Relaxed structures from a DFT study of Ca on Al's site paired with one Al vacancy in Al4Ca (I4/mmm)

They can include metastable forms and reference structures, such as a clean host or a free molecule. Learned potentials proposed many of the starting structures, and made any amorphous part.

A periodic cell (Al98Ca26), relaxed in r2SCAN:
124
Lattice="0 0 -11.1918 10.8328 -10.8328 -5.5959 -10.8328 -10.8328 5.5959" pbc="T T T"
Al 8.665 -12.99 -15.514
Al 6.496 -12.996 -13.991
Al 8.665 -10.814 -14.001
Al 6.493 -8.657 -13.989
Al 6.49 -15.165 -12.467
Al 6.51 -10.824 -12.464
Al 10.821 -10.824 -12.464
Ca 0.192 -17.523 -11.193
Ca 4.327 -17.328 -11.192
Ca 4.327 -13.002 -11.192
Ca 0.191 -12.807 -11.192
Ca 4.358 -8.639 -11.193
Al -2.168 -19.446 -9.918
Al 2.114 -15.165 -9.916
Al 6.491 -15.165 -9.918
Al -2.167 -10.883 -9.917
Al 2.2 -10.797 -9.914
Al 6.51 -10.824 -9.922
Al 10.82 -10.824 -9.922
Al -2.167 -6.506 -9.918
Al 2.174 -6.487 -9.922
Al 2.173 -2.177 -9.922
Al -2.167 -17.153 -8.556
Al -4.154 -15.165 -8.558
Al -0.18 -15.165 -8.557
Al -2.168 -13.177 -8.557
Al 0.004 -19.489 -8.393
Al 2.157 -17.337 -8.393
Al 4.315 -15.165 -8.404
Al 2.157 -12.993 -8.393
Al 6.496 -12.995 -8.395
Al -4.339 -10.841 -8.392
Al 0.005 -10.841 -8.392
Al 4.35 -10.849 -8.395
Al 8.665 -10.815 -8.384
Al -2.167 -8.682 -8.405
Al 6.493 -8.655 -8.397
Al 2.148 -8.648 -8.395
Al -4.337 -6.501 -8.395
Al 0.002 -6.501 -8.395
Al 4.342 -6.504 -8.396
Al -2.168 -4.332 -8.395
Al 2.182 -4.332 -8.385
Al 0.002 -2.163 -8.395
Al -4.284 -17.281 -6.894
Al -0.051 -17.281 -6.893
Al 4.325 -17.321 -6.868
Al -4.283 -13.05 -6.893
Al -0.051 -13.049 -6.894
Al 4.325 -13.009 -6.868
Al 8.666 -12.99 -6.871
Al -4.323 -8.673 -6.868
Al -0.012 -8.673 -6.868
Al 4.298 -8.7 -6.875
Al 0.007 -4.332 -6.871
Ca -2.167 -19.474 -5.596
Ca 2.14 -19.472 -5.598
Ca -6.477 -15.165 -5.597
Ca -2.167 -15.166 -5.598
Ca 2.143 -15.165 -5.597
Ca -6.474 -10.859 -5.597
Ca -2.167 -10.856 -5.597
Ca 2.139 -10.858 -5.597
Ca 6.503 -10.826 -5.597
Ca 10.828 -10.826 -5.596
Ca 6.306 -6.69 -5.597
Ca -2.167 -6.497 -5.597
Ca 2.171 -6.495 -5.597
Ca -2.168 -2.167 -5.596
Ca 2.171 -2.169 -5.596
Al -4.285 -17.281 -4.303
Al -0.049 -17.281 -4.302
Al 4.325 -17.32 -4.326
Al -4.284 -13.049 -4.302
Al -0.05 -13.049 -4.303
Al 4.324 -13.009 -4.326
Al -8.633 -8.701 -4.318
Al -4.323 -8.674 -4.326
Al -0.012 -8.674 -4.326
Al 4.297 -8.7 -4.319
Al 0.007 -4.332 -4.322
Al 0.006 -19.489 -2.801
Al 2.158 -17.338 -2.8
Al 4.315 -15.165 -2.789
Al -6.492 -12.992 -2.801
Al 2.156 -12.993 -2.801
Al -8.684 -10.85 -2.798
Al -4.34 -10.841 -2.8
Al 0.004 -10.842 -2.801
Al 4.349 -10.85 -2.798
Al -2.168 -8.682 -2.789
Al -6.483 -8.649 -2.799
Al 2.148 -8.649 -2.798
Al -4.336 -6.502 -2.799
Al 0.002 -6.502 -2.799
Al 4.341 -6.505 -2.797
Al -2.168 -4.332 -2.799
Al 2.182 -4.333 -2.809
Al 0.002 -2.163 -2.799
Al -2.168 -17.152 -2.64
Al -4.155 -15.165 -2.638
Al -0.179 -15.164 -2.638
Al -2.167 -13.176 -2.639
Al -2.167 -19.445 -1.278
Al -6.449 -15.164 -1.277
Al 2.114 -15.165 -1.276
Al -2.167 -10.884 -1.276
Al -6.535 -10.798 -1.278
Al 2.199 -10.798 -1.279
Al -2.167 -6.507 -1.275
Al 2.173 -6.488 -1.272
Al 2.174 -2.177 -1.272
Ca -2.167 -15.165 -0.003
Ca -4.526 -12.806 0
Ca -4.33 -8.671 0
Ca -0.005 -8.671 -0.001
Ca -4.332 -4.332 -0.001
Ca -0.002 -4.332 -0.001
Al -6.449 -15.165 1.275
Al -6.535 -10.797 1.278
Al -6.491 -12.993 2.799
Al -8.685 -10.849 2.797
Al -6.483 -8.647 2.797
Al -8.632 -8.7 4.317

A periodic cell (Al98Ca26), relaxed in r2SCAN:
124
Lattice="0 0 -11.1918 10.8328 -10.8328 -5.5959 -10.8328 -10.8328 5.5959" pbc="T T T"
Al 8.615 -13.006 -15.509
Al 8.654 -8.669 -15.487
Al 6.443 -13.006 -13.984
Al 8.682 -10.845 -13.98
Al 6.478 -8.681 -13.997
Al 6.51 -10.847 -12.458
Ca 8.651 -8.684 -11.251
Ca 4.343 -13.006 -11.151
Ca 4.326 -8.652 -11.247
Ca 4.312 -4.332 -11.245
Ca 0.116 -17.492 -10.947
Ca 0.116 -12.838 -10.947
Al 6.388 -6.452 -9.996
Al -2.179 -10.829 -9.891
Al 2.202 -10.78 -9.902
Al 6.486 -10.825 -9.916
Al -2.217 -6.491 -9.914
Al 2.122 -6.478 -9.947
Al 2.123 -2.186 -9.947
Al 2.19 -15.165 -9.844
Al -2.129 -17.236 -8.462
Al -4.189 -15.165 -8.536
Al -2.129 -13.093 -8.462
Al 0.012 -19.532 -8.386
Al 2.187 -17.359 -8.354
Al -0.041 -15.165 -8.366
Al 2.187 -12.97 -8.354
Al 6.485 -12.992 -8.368
Al -4.355 -10.817 -8.401
Al 0.012 -10.799 -8.386
Al 4.338 -10.845 -8.359
Al 8.658 -10.835 -8.388
Al -2.151 -8.652 -8.385
Al 2.202 -8.625 -8.389
Al 6.528 -8.646 -8.436
Al -4.388 -6.491 -8.388
Al -0.03 -6.491 -8.412
Al 4.288 -6.52 -8.429
Al -2.14 -4.332 -8.377
Al 2.24 -4.332 -8.392
Al -0.03 -2.173 -8.412
Al 4.354 -15.164 -8.327
Al -4.315 -17.309 -6.942
Al -4.315 -13.021 -6.941
Al 8.657 -13.002 -6.862
Al 4.384 -8.661 -6.875
Al -4.323 -8.65 -6.862
Al 0.031 -8.637 -6.868
Al -4.306 -4.332 -6.851
Al 0.06 -4.332 -6.883
Al -0.007 -17.359 -6.85
Al 4.329 -17.331 -6.812
Al -0.008 -12.971 -6.849
Al 4.329 -12.998 -6.811
Ca -6.506 -10.845 -5.651
Ca -2.182 -10.813 -5.655
Ca 2.144 -19.509 -5.579
Ca -2.203 -15.165 -5.646
Ca 2.106 -15.165 -5.565
Ca 6.461 -15.165 -5.559
Ca 2.144 -10.821 -5.58
Ca 6.484 -10.838 -5.576
Ca -6.49 -6.491 -5.555
Ca -2.159 -6.488 -5.596
Ca 2.212 -6.477 -5.618
Ca -2.159 -2.176 -5.596
Al -4.442 -13.045 -4.4
Al -0.102 -17.274 -4.296
Al 4.235 -17.33 -4.268
Al -0.102 -13.056 -4.295
Al 4.232 -12.999 -4.267
Al -8.63 -8.718 -4.306
Al -4.347 -8.672 -4.321
Al 4.326 -8.655 -4.341
Al -0.011 -8.646 -4.325
Al -4.331 -4.332 -4.3
Al 0.017 -4.332 -4.339
Al -0.011 -0.017 -4.324
Al -2.338 -17.489 -2.921
Al -2.336 -12.841 -2.918
Al 2.211 -4.332 -2.852
Al 0.006 -19.498 -2.81
Al -6.544 -12.977 -2.834
Al -8.631 -10.872 -2.792
Al -4.304 -10.851 -2.84
Al 0.006 -10.83 -2.811
Al 4.345 -10.811 -2.792
Al -6.494 -8.652 -2.763
Al -2.174 -8.662 -2.793
Al 2.157 -8.66 -2.81
Al -4.348 -6.504 -2.773
Al -0.009 -6.485 -2.804
Al 4.342 -6.479 -2.841
Al -2.149 -4.332 -2.797
Al -0.009 -2.179 -2.803
Al 2.029 -17.293 -2.74
Al -3.992 -15.165 -2.739
Al 4.314 -15.165 -2.733
Al 2.027 -13.037 -2.738
Ca -0.705 -15.166 -2.105
Al -6.312 -15.165 -1.358
Al -2.139 -19.5 -1.252
Al -10.802 -10.86 -1.271
Al -6.449 -10.836 -1.279
Al -2.138 -10.829 -1.252
Al 2.188 -10.82 -1.267
Al -2.176 -6.495 -1.267
Al 2.168 -6.486 -1.3
Al 2.169 -2.178 -1.3
Al 2.159 -15.165 -1.181
Ca -4.254 -17.32 -0.032
Ca -8.621 -13.02 -0.022
Ca -4.255 -13.01 -0.032
Ca -4.348 -8.659 0.02
Ca -0.009 -8.654 -0.003
Ca -0.024 -4.332 -0.011
Ca -0.009 -0.01 -0.003
Al -2.008 -15.165 0.965
Al -6.434 -15.165 1.206
Al -6.506 -10.842 1.255
Al -6.49 -13.018 2.755
Al -8.676 -10.836 2.786
Al -6.488 -8.685 2.803
Al -8.645 -8.676 4.33

A periodic cell (Al98Ca26), relaxed in r2SCAN:
124
Lattice="0 0 -11.1918 10.8328 -10.8328 -5.5959 -10.8328 -10.8328 5.5959" pbc="T T T"
Al 8.641 -8.69 -15.51
Al 6.507 -13.024 -13.982
Al 8.686 -10.849 -13.973
Al 6.481 -8.657 -13.978
Al 6.481 -10.837 -12.47
Al 6.481 -6.484 -12.453
Al 2.362 -15.174 -12.398
Ca 4.324 -8.657 -11.194
Ca 8.658 -8.707 -11.246
Ca -0.009 -17.365 -11.095
Ca -0.048 -12.965 -11.101
Ca 4.374 -12.991 -11.139
Al 2.198 -15.174 -9.89
Al -2.225 -15.149 -9.859
Al 2.152 -10.814 -9.934
Al 6.506 -10.814 -9.915
Al -2.178 -6.501 -9.899
Al 2.162 -6.485 -9.927
Al -2.17 -2.169 -9.922
Al -0.093 -10.791 -8.504
Al -0.01 -19.523 -8.43
Al -2.184 -17.351 -8.386
Al 2.194 -17.361 -8.394
Al -0.007 -15.158 -8.395
Al 4.359 -15.155 -8.357
Al 2.186 -12.981 -8.404
Al 6.516 -13.018 -8.412
Al -2.26 -12.904 -8.396
Al -4.346 -10.819 -8.396
Al 4.324 -10.812 -8.408
Al 8.692 -10.84 -8.403
Al -2.236 -8.719 -8.409
Al 2.174 -8.649 -8.406
Al 6.511 -8.61 -8.416
Al -0.002 -6.479 -8.401
Al 4.321 -6.487 -8.391
Al -2.144 -4.331 -8.39
Al 2.157 -4.323 -8.395
Al -0.009 -2.189 -8.403
Al -4.374 -15.073 -8.29
Al -4.332 -6.552 -8.334
Al 0.007 -17.361 -6.898
Al 4.356 -12.972 -6.875
Al -0.016 -12.94 -6.932
Al -0.012 -8.657 -6.911
Al 4.348 -8.655 -6.872
Al 8.65 -8.687 -6.856
Al 0.007 -4.334 -6.86
Al 4.332 -4.342 -6.856
Al -4.29 -4.35 -6.847
Al -4.353 -12.906 -6.695
Al -4.339 -8.714 -6.727
Ca 2.202 -15.155 -5.697
Ca -2.202 -15.115 -5.691
Ca -6.594 -10.823 -5.675
Ca -2.094 -10.78 -5.72
Ca 2.185 -10.784 -5.669
Ca 6.5 -15.156 -5.599
Ca -6.499 -15.12 -5.601
Ca 6.499 -10.831 -5.597
Ca 10.823 -10.833 -5.593
Ca -2.175 -6.537 -5.595
Ca 2.168 -6.5 -5.598
Ca -2.163 -2.169 -5.597
Ca -6.439 -6.558 -5.541
Ca 6.452 -6.517 -5.527
Al 0.011 -17.531 -4.39
Al 0.015 -12.785 -4.396
Al -4.341 -17.229 -4.311
Al -8.686 -12.976 -4.334
Al 4.355 -12.982 -4.337
Al -8.672 -8.709 -4.332
Al 0.009 -8.663 -4.342
Al 4.324 -8.681 -4.323
Al -4.318 -4.416 -4.294
Al 0.001 -4.339 -4.334
Al 0.018 -0.044 -4.346
Al -4.347 -12.341 -4.064
Al -4.336 -9.243 -4.091
Al -4.389 -14.949 -2.907
Al -4.323 -6.673 -2.863
Al -0.002 -19.579 -2.771
Al -2.169 -17.366 -2.79
Al 2.185 -17.349 -2.798
Ca -0.003 -15.161 -2.802
Al 4.412 -15.163 -2.826
Al -6.553 -13.042 -2.799
Al -2.147 -13.017 -2.8
Al 2.201 -12.997 -2.808
Al 4.278 -10.843 -2.778
Al 2.155 -8.653 -2.805
Al -6.537 -8.628 -2.799
Al -2.124 -8.611 -2.803
Al -0.01 -6.49 -2.801
Al 4.316 -6.506 -2.79
Al -2.143 -4.323 -2.791
Al 2.148 -4.331 -2.794
Al -0.003 -2.189 -2.803
Al -8.493 -10.844 -2.735
Al -0.218 -10.773 -2.693
Al -5.924 -10.83 -1.508
Al -2.827 -10.817 -1.539
Al -10.75 -10.847 -1.303
Al 2.062 -10.823 -1.289
Al -6.457 -6.494 -1.265
Al -2.19 -6.479 -1.265
Al 2.152 -6.494 -1.268
Al -2.164 -2.163 -1.271
Al -2.377 -15.178 -1.205
Ca -8.607 -8.727 -0.057
Ca -8.627 -12.99 -0.004
Ca -0.045 -8.666 0.002
Ca -0.004 -4.329 -0.001
Ca -4.385 -13.071 0.12
Ca -4.343 -8.571 0.076
Al -6.452 -10.827 1.128
Al -2.259 -10.813 1.092
Al -6.509 -15.154 1.309
Al -6.483 -6.518 1.286
Al -8.613 -10.832 2.737
Al -6.447 -12.93 2.808
Al -6.447 -8.719 2.797
Al -8.664 -12.987 4.3
Al -8.648 -8.681 4.309

A periodic cell (Al98Ca26), relaxed in r2SCAN:
124
Lattice="0 0 -11.1918 10.8328 -10.8328 -5.5959 -10.8328 -10.8328 5.5959" pbc="T T T"
Al 6.516 -12.999 -13.991
Al 8.67 -10.831 -13.999
Al 6.512 -8.674 -13.996
Al 6.491 -15.165 -12.465
Al 6.502 -10.839 -12.465
Al 6.513 -6.517 -12.467
Ca 4.317 -17.338 -11.203
Ca 4.325 -13.012 -11.18
Ca 4.353 -8.661 -11.189
Ca 8.669 -8.689 -11.221
Ca 0 -4.332 -11.186
Ca 4.307 -4.349 -11.242
Ca 0.024 -17.378 -11.099
Ca 0.052 -13.033 -11.071
Ca 0.011 -8.615 -11.134
Al -2.143 -19.489 -9.918
Al 2.153 -19.491 -9.93
Al -2.152 -15.229 -9.905
Al 2.173 -15.215 -9.924
Al -2.166 -10.803 -9.893
Al 2.188 -10.818 -9.922
Al 6.515 -10.841 -9.924
Al -2.191 -6.485 -9.898
Al 2.203 -6.492 -9.911
Al -2.165 -2.164 -9.927
Al 2.131 -2.163 -9.93
Al -4.34 -15.192 -8.404
Al 4.336 -15.175 -8.396
Al -2.168 -13.019 -8.409
Al 2.216 -13.016 -8.443
Al 6.517 -13.007 -8.403
Al -4.357 -10.805 -8.402
Al 0.019 -10.816 -8.394
Al 4.353 -10.823 -8.4
Al 8.676 -10.82 -8.383
Al 2.183 -8.659 -8.39
Al 6.525 -8.678 -8.391
Al -2.168 -8.642 -8.355
Al -4.389 -6.489 -8.406
Al 0.008 -6.485 -8.398
Al 4.397 -6.488 -8.413
Al -2.171 -4.312 -8.385
Al 2.156 -4.317 -8.393
Al -0.017 -2.159 -8.391
Al 0.008 -19.403 -8.331
Al -2.059 -17.369 -8.301
Al 2.081 -17.356 -8.33
Al 0.015 -15.308 -8.346
Al 0 -21.65 -6.883
Al 4.317 -17.336 -6.861
Al -4.378 -12.994 -6.914
Al 0.046 -13.029 -6.937
Al 4.356 -12.992 -6.879
Al 8.667 -12.982 -6.864
Al 4.349 -8.651 -6.872
Al -4.351 -8.646 -6.865
Al 0.017 -8.648 -6.867
Al -0.006 -4.326 -6.864
Al 4.312 -4.345 -6.859
Al 0.019 -17.349 -6.536
Ca -2.174 -15.169 -5.707
Ca 2.218 -15.162 -5.663
Ca -2.161 -10.824 -5.674
Ca 2.207 -10.83 -5.652
Ca 6.483 -15.169 -5.588
Ca -6.555 -10.811 -5.635
Ca 6.517 -10.817 -5.589
Ca -2.169 -6.5 -5.605
Ca 2.163 -6.502 -5.593
Ca -2.165 -2.163 -5.601
Ca 2.16 -2.161 -5.593
Ca 6.482 -6.558 -5.527
Al -4.484 -13.001 -4.392
Al 0.173 -13.046 -4.413
Al -0.005 -21.631 -4.335
Al -4.222 -17.35 -4.32
Al 4.206 -17.33 -4.301
Al 4.364 -12.997 -4.332
Al -4.351 -8.661 -4.328
Al 0.01 -8.666 -4.328
Al 4.327 -8.681 -4.325
Al 4.312 -4.36 -4.322
Al -4.335 -4.342 -4.329
Al -0.009 -4.326 -4.321
Al -1.847 -17.401 -3.059
Al 1.866 -17.32 -2.981
Al -0.001 -19.415 -2.901
Al 0.008 -15.291 -2.887
Al -4.365 -15.19 -2.796
Al 4.326 -15.154 -2.795
Al -6.553 -13 -2.779
Al 2.211 -13.017 -2.762
Al -8.672 -10.83 -2.81
Al -4.335 -10.831 -2.801
Al 0.018 -10.845 -2.816
Al 4.337 -10.846 -2.798
Al -6.513 -8.661 -2.802
Al 2.163 -8.677 -2.793
Al -2.173 -8.584 -2.823
Al -4.337 -6.498 -2.787
Al -0.012 -6.496 -2.793
Al 4.335 -6.521 -2.789
Al -2.175 -4.303 -2.797
Al 2.154 -4.331 -2.792
Al -0.016 -2.15 -2.809
Ca -2.141 -13.066 -2.73
Al -2.125 -19.44 -1.298
Al 2.128 -19.417 -1.308
Al 2.146 -15.24 -1.291
Al -6.507 -10.821 -1.272
Al 2.175 -10.831 -1.265
Al 2.164 -6.506 -1.269
Al -2.173 -6.448 -1.257
Al 2.148 -2.153 -1.282
Al -2.157 -15.503 -1.242
Al -2.158 -10.644 -1.216
Ca -0.004 -21.634 -0.017
Ca -8.665 -8.682 -0.013
Ca -4.378 -13.004 0.12
Ca -4.363 -8.612 0.051
Al -6.526 -10.82 1.266
Al -6.543 -13.003 2.757
Al -8.686 -10.807 2.804
Al -6.514 -8.665 2.803

A periodic cell (Al98Ca26), relaxed in r2SCAN:
124
Lattice="0 0 -11.1918 10.8328 -10.8328 -5.5959 -10.8328 -10.8328 5.5959" pbc="T T T"
Al 6.501 -13.021 -14.003
Al 8.66 -10.854 -13.982
Al 6.48 -8.655 -13.975
Al 6.476 -15.166 -12.464
Al 6.483 -10.845 -12.477
Al 2.294 -15.166 -11.974
Ca 8.68 -8.71 -11.288
Ca 4.287 -4.333 -11.276
Ca 4.373 -12.968 -11.168
Ca 0.011 -8.661 -11.151
Ca 4.321 -8.686 -11.193
Al -2.103 -15.163 -10.082
Al 2.18 -19.408 -9.896
Al 6.43 -15.164 -9.913
Al 2.18 -10.921 -9.896
Al 6.515 -10.862 -9.939
Al -2.163 -6.486 -9.922
Al 2.14 -6.514 -9.928
Al -2.163 -2.177 -9.922
Al 2.14 -2.15 -9.929
Al -2.16 -19.486 -9.846
Al -2.159 -10.843 -9.845
Al 2.124 -17.09 -8.545
Al 0.073 -15.165 -8.493
Al 4.162 -15.166 -8.525
Al 2.124 -13.239 -8.545
Al 0.028 -19.459 -8.36
Al -2.131 -17.254 -8.391
Al -4.238 -15.165 -8.416
Al -2.131 -13.075 -8.389
Al 6.494 -13.006 -8.385
Al 0.029 -10.872 -8.359
Al 8.676 -10.88 -8.409
Al -4.353 -10.843 -8.379
Al 4.355 -10.833 -8.39
Al 2.175 -8.695 -8.406
Al 6.526 -8.747 -8.403
Al -2.173 -8.642 -8.386
Al -4.332 -6.478 -8.407
Al -0.01 -6.482 -8.39
Al 4.26 -6.476 -8.397
Al -2.19 -4.331 -8.388
Al 2.103 -4.332 -8.407
Al -0.01 -2.184 -8.39
Al 4.272 -17.297 -6.92
Al 4.272 -13.034 -6.92
Al -4.35 -8.654 -6.881
Al 0.011 -8.66 -6.882
Al 4.345 -8.656 -6.877
Al -0.034 -4.333 -6.854
Al -4.315 -17.324 -6.844
Al 0.054 -17.281 -6.835
Al -4.315 -13.007 -6.843
Al 0.055 -13.049 -6.834
Al 8.666 -8.804 -6.774
Al 4.183 -4.333 -6.775
Ca -2.145 -15.164 -5.697
Ca 2.217 -15.166 -5.667
Ca -2.153 -10.787 -5.694
Ca 6.477 -15.165 -5.628
Ca 6.485 -10.857 -5.561
Ca -10.822 -10.837 -5.555
Ca -6.513 -10.811 -5.597
Ca 2.182 -10.84 -5.62
Ca -6.459 -6.529 -5.572
Ca -2.181 -6.486 -5.608
Ca 2.148 -6.503 -5.564
Ca 6.492 -6.507 -5.634
Ca -2.181 -2.179 -5.609
Ca 2.149 -2.161 -5.564
Al 4.355 -17.304 -4.354
Al 4.355 -13.026 -4.354
Al -4.316 -17.32 -4.273
Al -4.317 -13.009 -4.272
Al 4.334 -8.671 -4.33
Al -4.318 -8.634 -4.343
Al 0.006 -8.631 -4.346
Al -0.027 -4.331 -4.315
Al 0.006 -0.032 -4.347
Al 0.049 -17.27 -4.227
Al 0.052 -13.059 -4.226
Al -2.145 -17.861 -2.962
Al -2.144 -12.466 -2.967
Al -4.829 -15.165 -2.914
Al -0.013 -19.582 -2.809
Al 0.673 -15.165 -2.798
Al -6.574 -13.023 -2.801
Al 4.317 -10.853 -2.812
Al -8.657 -10.802 -2.81
Al -4.306 -10.748 -2.806
Al -0.013 -10.747 -2.809
Al -6.478 -8.665 -2.795
Al 2.166 -8.674 -2.801
Al -2.157 -8.62 -2.812
Al -4.339 -6.489 -2.789
Al -0.021 -6.494 -2.792
Al 4.346 -6.525 -2.774
Al -2.203 -4.333 -2.81
Al 2.148 -4.333 -2.785
Al -0.021 -2.169 -2.792
Al 2.307 -17.277 -2.709
Al 4.252 -15.165 -2.743
Al 2.309 -13.054 -2.708
Ca -2.097 -15.162 -1.997
Al 2.156 -19.5 -1.262
Al -10.822 -10.838 -1.287
Al -6.489 -10.842 -1.281
Al 2.156 -10.831 -1.262
Al -2.179 -6.48 -1.266
Al 2.153 -6.513 -1.276
Al -2.179 -2.186 -1.266
Al 2.153 -2.153 -1.276
Al -2.167 -10.697 -1.177
Ca 0.014 -17.379 -0.049
Ca -4.343 -12.99 -0.037
Ca 0.016 -12.951 -0.047
Ca -8.652 -8.657 -0.024
Ca -4.347 -8.641 0.035
Ca -0.005 -4.332 -0.012
Al -6.48 -15.165 1.345
Al -6.499 -10.825 1.265
Al -6.487 -12.971 2.822
Al -8.667 -10.824 2.795
Al -6.516 -8.644 2.785

A periodic cell (Al98Ca26), relaxed in r2SCAN:
124
Lattice="0 0 -11.1918 10.8328 -10.8328 -5.5959 -10.8328 -10.8328 5.5959" pbc="T T T"
Al 8.618 -8.724 -15.617
Al 6.512 -12.98 -14.002
Al 8.644 -10.844 -14.01
Al 6.497 -8.669 -13.989
Al 6.441 -15.157 -12.495
Al 6.493 -10.826 -12.454
Al 6.441 -6.547 -12.364
Ca 4.324 -17.32 -11.216
Ca 4.323 -12.998 -11.228
Ca 8.655 -13.004 -11.193
Ca 0.011 -8.661 -11.192
Ca 4.343 -8.666 -11.156
Ca 0.005 -4.327 -11.193
Ca 4.342 -4.344 -11.17
Ca -0.044 -12.987 -11.145
Ca -0.017 -17.315 -10.813
Al 2.223 -15.116 -10.023
Al -2.152 -10.784 -9.909
Al 2.174 -10.838 -9.928
Al 6.525 -10.829 -9.907
Al -2.141 -6.487 -9.921
Al 2.224 -6.507 -9.889
Al -2.164 -2.17 -9.948
Al 2.18 -2.183 -9.925
Al -2.219 -15.114 -9.637
Al -0.048 -19.645 -8.495
Al 2.314 -17.284 -8.497
Al -2.301 -17.464 -8.395
Al 4.343 -15.143 -8.416
Al 0.132 -15.031 -8.396
Al 2.169 -12.997 -8.394
Al 6.481 -13.01 -8.407
Al -4.329 -10.797 -8.379
Al 0.022 -10.822 -8.373
Al 4.34 -10.825 -8.394
Al 8.693 -10.697 -8.351
Al 2.155 -8.685 -8.381
Al 6.513 -8.651 -8.393
Al -2.163 -8.643 -8.373
Al -4.322 -6.496 -8.411
Al 0.025 -6.51 -8.393
Al 4.468 -6.473 -8.436
Al -2.192 -4.323 -8.396
Al 2.155 -4.336 -8.378
Al -0.004 -2.189 -8.416
Al -4.482 -15.213 -8.295
Al -2.118 -12.851 -8.295
Al 0.05 -17.381 -7.155
Al -4.357 -12.975 -6.868
Al 4.328 -12.992 -6.859
Al 8.658 -12.942 -6.899
Al -4.347 -8.649 -6.865
Al 4.335 -8.64 -6.879
Al -0.026 -4.346 -6.869
Al 4.331 -4.329 -6.858
Al -0.014 -0.048 -6.881
Al 0.049 -12.941 -6.766
Al -0.003 -8.662 -6.84
Ca -2.152 -15.18 -5.977
Ca -2.123 -19.509 -5.645
Ca 2.18 -15.208 -5.646
Ca 6.505 -15.155 -5.598
Ca -6.5 -10.833 -5.597
Ca -2.156 -10.842 -5.573
Ca 2.168 -10.843 -5.56
Ca 6.5 -10.823 -5.632
Ca 10.821 -10.824 -5.619
Ca -2.172 -6.505 -5.596
Ca 2.162 -6.511 -5.595
Ca 2.157 -2.175 -5.597
Al 0.301 -17.629 -4.719
Al -4.33 -4.335 -4.352
Al -4.322 -13.012 -4.329
Al 4.332 -13.025 -4.313
Al -8.643 -8.69 -4.327
Al -4.317 -8.68 -4.329
Al 0.008 -8.726 -4.293
Al 4.339 -8.674 -4.332
Al -0.013 -4.359 -4.324
Al 4.284 -4.347 -4.312
Al 0.002 -0.002 -4.335
Al -4.005 -17.295 -4.224
Al -0.035 -13.335 -4.221
Al 0.024 -19.455 -2.853
Al 2.123 -17.354 -2.851
Ca -1.09 -16.255 -2.802
Al 4.195 -15.192 -2.756
Al -6.48 -13.011 -2.801
Al 2.155 -13.011 -2.799
Al -0.026 -10.971 -2.841
Al -8.67 -10.867 -2.815
Al -4.322 -10.853 -2.801
Al 4.326 -10.841 -2.798
Al -6.466 -8.662 -2.815
Al -2.164 -8.655 -2.783
Al 2.185 -8.654 -2.786
Al -4.311 -6.495 -2.82
Al 0.01 -6.526 -2.797
Al 4.321 -6.522 -2.778
Al -2.177 -4.308 -2.8
Al 2.143 -4.336 -2.777
Al -0.004 -2.178 -2.815
Al -4.291 -15.142 -2.746
Al -2.191 -13.043 -2.749
Al -2.128 -19.168 -1.374
Al 1.832 -15.201 -1.377
Al 2.154 -19.486 -1.271
Al -6.485 -10.847 -1.283
Al -2.17 -10.831 -1.263
Al 2.141 -10.833 -1.284
Al -6.452 -6.485 -1.286
Al -2.154 -6.474 -1.273
Al 2.15 -2.151 -1.269
Al 2.163 -6.496 -1.245
Al -2.464 -14.866 -0.882
Ca -8.554 -8.778 -0.207
Ca -4.345 -17.288 0.048
Ca -4.324 -8.657 -0.001
Ca -4.444 -12.888 0.206
Al -6.514 -10.819 1.281
Al -6.498 -6.502 1.26
Al -6.535 -13.003 2.813
Al -8.678 -10.812 2.798
Al -6.52 -8.655 2.798
